Relaxed structures: P42/mnm RuO2(100) on Pm-3n V3Si(100)

3 cells of RuO2(100) on 2 of V3Si(100), with [010] along [010]; the film is strained by +4.6% and +0.2% in the plane and −4.1% along its normal. The learned potential PET-MAD placed the film on the substrate, for up to three pairs of terminations. DFT then relaxed up to 6 Å on each side of the interface, with the rest of the substrate held and the rest of the film rigid, and the same atoms of each slab alone.

The interface (36 O, 18 Ru, 10 Si and 30 V atoms), relaxed in r2SCAN+rVV10:
94
Lattice="4.6735 0 0 0 9.3469 0 0 0 38.4" pbc="T T F"
Si 2.333 2.335 7.579
V 1.043 4.669 7.598
V 3.626 4.669 7.599
Si 2.333 7.008 7.579
V 1.043 9.342 7.598
V 3.626 9.343 7.599
V 4.672 2.336 8.56
V 4.672 7.01 8.56
V 2.332 1.154 9.848
V 2.335 3.516 9.846
V 2.332 5.828 9.848
V 2.335 8.189 9.846
Si 4.671 4.672 9.877
Si 4.671 9.345 9.877
V 0.001 2.336 10.973
V 0.001 7.009 10.973
V 1.168 0 12.151
V 3.505 0 12.151
Si 2.337 2.337 12.151
V 1.168 4.673 12.151
V 3.505 4.673 12.151
Si 2.337 7.01 12.151
V 0 2.317 13.361
V 0.004 7.027 13.358
V 2.324 3.497 14.438
Si 4.653 4.67 14.445
Si 4.659 -0.001 14.486
V 2.335 1.157 14.469
V 2.331 5.87 14.486
V 2.326 8.176 14.52
V 4.665 7.046 15.846
V 0.013 2.29 15.862
Si 2.355 2.367 16.607
V 3.465 4.639 16.744
V 1.148 4.686 16.671
Si 2.335 6.912 16.755
V 1.201 9.344 16.774
V 3.457 9.312 16.829
O 4.667 1.254 17.671
O 0.032 8.058 17.689
O 4.672 4.509 18.211
Ru 1.696 3.288 18.644
V 0.021 6.364 18.666
Ru 1.86 8.197 18.922
V 3.717 2.177 19.046
Ru 2.419 5.672 18.955
O 3.115 0.808 19.864
O 3.372 7.218 19.872
O 3.077 3.868 19.979
O 0.555 2.528 20.202
O 0.682 5.649 20.338
O 0.811 8.695 20.532
Ru 4.597 0.913 21.367
Ru 4.549 4.051 21.415
Ru 4.619 7.198 21.457
O 3.716 2.465 22.244
O 3.709 5.614 22.258
O 3.735 8.736 22.283
O 1.384 0.95 22.611
O 1.37 4.057 22.597
O 1.395 7.168 22.661
Ru 2.229 2.5 23.497
Ru 2.233 5.607 23.513
Ru 2.238 8.738 23.511
O 3.087 0.941 24.4
O 3.087 4.057 24.4
O 3.087 7.172 24.4
O 0.748 2.504 24.76
O 0.748 5.62 24.76
O 0.748 8.735 24.76
Ru 4.575 0.935 25.654
Ru 4.575 4.051 25.654
Ru 4.575 7.166 25.654
O 3.723 2.493 26.54
O 3.723 5.609 26.54
O 3.723 8.725 26.54
O 1.387 0.939 26.918
O 1.387 4.055 26.918
O 1.387 7.171 26.918
Ru 2.243 2.497 27.802
Ru 2.243 5.613 27.802
Ru 2.243 8.728 27.802
O 3.087 0.939 28.708
O 3.087 4.054 28.708
O 3.087 7.17 28.708
O 0.8 2.494 29.104
O 0.8 5.61 29.104
O 0.8 8.726 29.104
Ru 4.495 0.933 29.957
Ru 4.495 4.049 29.957
Ru 4.495 7.165 29.957
O 3.967 2.491 30.908
O 3.967 5.607 30.908
O 3.967 8.722 30.908

The strained slab of P42/mnm RuO2(100) alone (36 O and 18 Ru atoms), relaxed in r2SCAN+rVV10:
54
Lattice="4.6735 0 0 0 9.3469 0 0 0 25.92" pbc="T T F"
O 1.514 1.028 6.639
O 1.514 4.143 6.639
O 1.514 7.259 6.639
Ru 2.024 2.585 7.598
Ru 2.024 5.701 7.598
Ru 2.024 8.817 7.598
O 3.022 1.028 8.44
O 3.022 4.143 8.44
O 3.022 7.259 8.44
O 0.616 2.586 8.853
O 0.616 5.701 8.853
O 0.616 8.817 8.853
Ru 4.439 1.028 9.748
Ru 4.439 4.144 9.748
Ru 4.439 7.259 9.748
O 3.569 2.586 10.629
O 3.569 5.701 10.629
O 3.569 8.817 10.629
O 1.23 1.028 11.01
O 1.23 4.144 11.01
O 1.23 7.26 11.01
Ru 2.088 2.587 11.898
Ru 2.088 5.702 11.898
Ru 2.088 8.818 11.898
O 2.947 1.028 12.778
O 2.947 4.143 12.778
O 2.947 7.259 12.778
O 0.608 2.591 13.137
O 0.608 5.706 13.137
O 0.608 8.822 13.137
Ru 4.435 1.022 14.031
Ru 4.435 4.138 14.031
Ru 4.435 7.253 14.031
O 3.583 2.58 14.917
O 3.583 5.696 14.917
O 3.583 8.811 14.917
O 1.247 1.026 15.295
O 1.247 4.142 15.295
O 1.247 7.257 15.295
Ru 2.103 2.584 16.18
Ru 2.103 5.699 16.18
Ru 2.103 8.815 16.18
O 2.947 1.025 17.086
O 2.947 4.141 17.086
O 2.947 7.257 17.086
O 0.661 2.581 17.482
O 0.661 5.697 17.482
O 0.661 8.812 17.482
Ru 4.355 1.02 18.335
Ru 4.355 4.136 18.335
Ru 4.355 7.251 18.335
O 3.828 2.578 19.286
O 3.828 5.693 19.286
O 3.828 8.809 19.286
